Relaxed surfaces of ReCo3Ag4Te16 (P-1)

Miller indices refer to the conventional cell with roughly a = 6.7 Å, b = 9.3 Å, c = 9.3 Å, alpha = 89.9°, beta = 89.0°, gamma = 89.0°. A slab's termination, or an adsorbate's site, needn't be the most stable one. Unless it was free, the lattice is the bulk crystal's, which may come from another functional.

A (01-1) slab (8 Ag, 6 Co, 2 Re and 32 Te atoms, net moment 4 μB), relaxed in r2SCAN+rVV10 with the first 24 atoms held:
48
Lattice="6.7582 0 0 -0.3867 13.1849 0 0 0 26.2904" pbc="T T F"
Te 0.572 4.154 10.592
Te 0.347 10.806 10.572
Te 4.135 5.844 10.75
Te 3.981 12.431 10.806
Ag 3.303 3.256 11.498
Re 6.56 6.557 11.503
Ag 3.059 9.859 11.509
Co 6.367 13.15 11.503
Te 2.38 0.684 12.201
Te 2.227 7.27 12.256
Te 6.015 2.308 12.435
Te 5.79 8.961 12.414
Te 5.919 5.622 13.927
Te 5.72 12.194 13.856
Te 2.296 3.944 14.096
Te 2.081 10.552 14.113
Co 6.654 3.244 14.801
Ag 3.177 6.516 14.828
Co 6.461 9.836 14.801
Ag 2.986 13.156 14.774
Te 4.254 2.543 15.506
Te 4.083 9.12 15.489
Te 0.631 0.866 15.675
Te 0.443 7.478 15.747
Te 2.063 3.992 7.298
Te 5.741 5.548 7.324
Te 1.867 10.584 7.272
Te 5.625 12.196 7.332
Ag 3.047 6.47 8.165
Ag 2.902 13.02 8.198
Co 6.534 3.328 8.333
Co 6.356 9.934 8.334
Te 4.107 2.523 8.641
Te 3.897 9.131 8.635
Te 0.552 0.875 9.019
Te 0.326 7.458 8.991
Te 0.504 4.193 17.337
Te 0.331 10.706 17.29
Te 4.058 5.836 17.693
Te 3.863 12.343 17.68
Re 6.727 0.008 17.953
Co 6.503 6.628 17.998
Ag 3.201 3.158 18.107
Ag 3.07 9.669 18.124
Te 5.869 2.335 18.961
Te 5.757 8.863 19.017
Te 2.243 0.654 19.08
Te 2.012 7.272 19.064

A (01-1) slab (8 Ag, 6 Co, 2 Re and 32 Te atoms, net moment 5.2 μB), relaxed in r2SCAN+rVV10 with the first 20 atoms held:
48
Lattice="6.7582 0 0 -0.3867 13.1849 0 0 0 27.783" pbc="T T F"
Ag 3.303 3.256 11.498
Re 6.56 6.557 11.503
Ag 3.059 9.859 11.509
Co 6.367 13.15 11.503
Te 2.38 0.684 12.201
Te 2.227 7.27 12.256
Te 6.015 2.308 12.435
Te 5.79 8.961 12.414
Te 5.919 5.622 13.927
Te 5.72 12.194 13.856
Te 2.296 3.944 14.096
Te 2.081 10.552 14.113
Co 6.654 3.244 14.801
Ag 3.177 6.516 14.828
Co 6.461 9.836 14.801
Ag 2.986 13.156 14.774
Te 4.254 2.543 15.506
Te 4.083 9.12 15.489
Te 0.631 0.866 15.675
Te 0.443 7.478 15.747
Te 1.865 10.721 7.302
Te 1.979 4.026 7.388
Te 5.664 5.516 7.385
Ag 3.008 6.507 8.209
Co 6.432 9.828 8.429
Ag 2.488 13.168 8.43
Co 6.491 3.363 8.455
Te 4.041 2.514 8.643
Te 3.863 9.211 8.584
Te 0.258 0.875 9.009
Te 0.313 7.399 9.019
Te 0.561 4.149 10.687
Te 0.347 10.828 10.655
Te 4.113 5.838 10.774
Te 3.987 12.416 10.769
Te 0.306 10.684 17.166
Te 0.469 4.131 17.279
Te 3.766 12.4 17.413
Te 4.019 5.844 17.702
Co 6.506 6.618 18.011
Ag 3.17 3.185 18.086
Ag 2.977 9.721 18.088
Re 6.245 13.096 18.13
Te 2.348 0.671 18.983
Te 5.853 2.327 18.988
Te 5.664 8.999 18.995
Te 2.019 7.275 19.085
Te 6.029 11.785 20.323

A (100) slab (8 Ag, 6 Co, 2 Re and 32 Te atoms, net moment 3.8 μB), relaxed in r2SCAN+rVV10 with the first 20 atoms held:
48
Lattice="9.3027 0 0 0.0005 9.3521 0 0 0 26.3318" pbc="T T F"
Ag 7.185 2.134 11.311
Ag 2.544 2.17 11.338
Ag 7.191 6.774 11.335
Ag 2.55 6.809 11.361
Te 0.231 3.458 12.294
Te 5.89 4.434 12.308
Te 4.907 8.135 12.317
Te 1.274 9.154 12.268
Te 7.234 0.804 14.015
Te 3.932 2.08 14.042
Te 2.612 5.422 14.046
Te 8.518 6.72 14.048
Co 0.288 4.404 14.714
Co 4.94 4.404 14.714
Re 0.289 9.08 14.714
Co 4.94 9.08 14.714
Te 1.361 2.087 15.38
Te 7.268 3.385 15.382
Te 5.947 6.727 15.386
Te 2.645 8.003 15.412
Te 7.153 0.891 7.151
Te 3.86 2.2 7.218
Te 2.494 5.474 7.188
Te 8.469 6.85 7.227
Co 4.743 4.51 8.044
Co 4.833 9.268 8.021
Co 0.191 4.59 8.07
Re 0.086 9.188 8.074
Te 5.826 6.857 8.338
Te 2.503 8.139 8.283
Te 1.223 2.214 8.352
Te 7.126 3.499 8.396
Te 4.848 0.808 10.393
Te 3.842 4.509 10.425
Te 0.212 5.504 10.435
Te 8.418 9.131 10.383
Te 5.053 0.65 17.177
Te 4.01 4.304 17.19
Te 0.392 5.34 17.184
Te 8.682 8.965 17.247
Ag 2.631 1.837 17.984
Ag 7.467 2.07 17.966
Ag 7.256 6.53 17.975
Ag 2.851 6.76 18.002
Te 0.471 3.294 19.006
Te 6.019 4.229 19.051
Te 5.14 8.012 19.083
Te 1.441 8.901 19.116

A (120) slab (12 Ag, 9 Co, 3 Re and 48 Te atoms, net moment 3.7 μB), relaxed in r2SCAN+rVV10:
72
Lattice="9.3027 0 0 0.2886 16.2781 0 0 0 26.9371" pbc="T T F"
Te 3.559 0.418 7.637
Te 1.639 14.908 8.033
Te 1.344 2.244 8.079
Te 6.047 6.658 8.073
Te 7.096 0.327 8.418
Te 8.904 6.523 8.382
Te 2.591 8.409 8.516
Te 5.507 14.279 8.688
Ag 2.855 12.885 9.508
Ag 2.628 4.205 9.649
Re 0.132 0.393 9.694
Ag 7.228 4.574 9.673
Co 5.028 8.251 9.743
Co 4.808 0.283 9.847
Co 0.288 8.463 9.807
Ag 7.467 12.693 9.811
Te 0.376 11.097 9.912
Te 5.024 2.805 10.105
Te 4.027 10.484 10.497
Te 7.277 8.561 10.906
Te 2.516 0.34 11.049
Te 8.394 2.352 11.089
Te 3.901 6.46 11.156
Te 8.732 14.793 11.251
Te 1.403 7.653 11.905
Te 1.226 3.851 12.039
Te 5.961 12.001 12.059
Te 6.133 15.877 12.065
Te 7.236 5.956 12.208
Te 2.78 14.036 12.24
Te 0.415 11.498 12.725
Te 4.95 3.354 12.919
Ag 2.738 9.948 13.183
Ag 7.319 9.916 13.423
Ag 2.559 1.774 13.515
Re 0.288 5.845 13.469
Co 4.939 5.845 13.469
Co 0.432 13.984 13.469
Co 5.083 13.984 13.469
Ag 7.14 1.743 13.754
Te 4.928 8.337 14.018
Te 0.16 0.193 14.212
Te 2.642 5.734 14.729
Te 7.386 13.933 14.697
Te 8.652 7.839 14.898
Te 4.033 12.091 14.872
Te 4.205 15.967 14.878
Te 8.475 4.037 15.032
Te 1.435 13.175 15.686
Te 5.977 5.23 15.781
Te 1.484 9.338 15.848
Te 7.362 11.35 15.888
Te 2.601 3.129 16.031
Te 5.851 1.206 16.441
Te 4.854 8.885 16.832
Te 0.199 0.593 17.025
Co 0.287 3.227 17.13
Co 5.07 11.407 17.09
Ag 2.7 15.275 17.126
Co 4.85 3.439 17.194
Re 0.443 11.297 17.243
Ag 2.649 7.116 17.264
Ag 7.25 7.485 17.288
Ag 7.311 15.084 17.429
Te 4.659 13.689 18.249
Te 7.287 3.281 18.421
Te 2.782 11.364 18.52
Te 0.974 5.167 18.555
Te 3.83 5.033 18.864
Te 8.534 9.446 18.858
Te 8.528 13.06 18.904
Te 6.319 11.272 19.3

A (011) slab (8 Ag, 6 Co, 2 Re and 32 Te atoms, net moment 5.5 μB), relaxed in r2SCAN+rVV10 with the first 24 atoms held:
48
Lattice="6.7582 0 0 -0.0099 13.1913 0 0 0 26.3001" pbc="T T F"
Te 0.959 5.733 10.612
Te 0.922 12.307 10.552
Te 2.666 2.659 10.787
Te 2.683 9.237 10.803
Ag 3.644 0.058 11.495
Co 0.288 3.35 11.5
Ag 3.689 6.643 11.505
Co 0.283 9.946 11.5
Te 4.668 4.042 12.213
Te 4.64 10.655 12.197
Te 6.375 0.968 12.388
Te 6.402 7.585 12.448
Te 1.028 4.309 13.852
Te 1.018 10.832 13.873
Te 2.812 0.82 14.079
Te 2.767 7.359 14.074
Re 0.387 0.07 14.796
Ag 3.762 3.395 14.82
Co 0.382 6.666 14.796
Ag 3.759 9.936 14.772
Te 4.755 5.972 15.518
Te 4.71 12.512 15.513
Te 6.504 2.499 15.719
Te 6.493 9.023 15.74
Te 2.593 0.8 7.244
Te 0.918 4.283 7.255
Te 2.559 7.508 7.328
Te 0.856 10.945 7.251
Ag 3.562 3.278 8.172
Ag 3.446 10.034 8.19
Co 0.285 0.025 8.265
Re 0.291 6.579 8.322
Te 4.532 5.882 8.678
Te 4.532 12.569 8.685
Te 6.322 2.422 8.923
Te 6.269 9.086 8.947
Te 1.113 5.855 17.337
Te 1.105 12.47 17.314
Te 2.875 2.762 17.623
Te 2.88 9.352 17.612
Co 0.358 3.443 18.01
Co 0.372 10.007 18
Ag 3.905 0.181 18.095
Ag 3.912 6.767 18.101
Te 6.477 1.176 19
Te 4.818 4.225 19.01
Te 6.52 7.723 18.99
Te 4.826 10.83 18.984
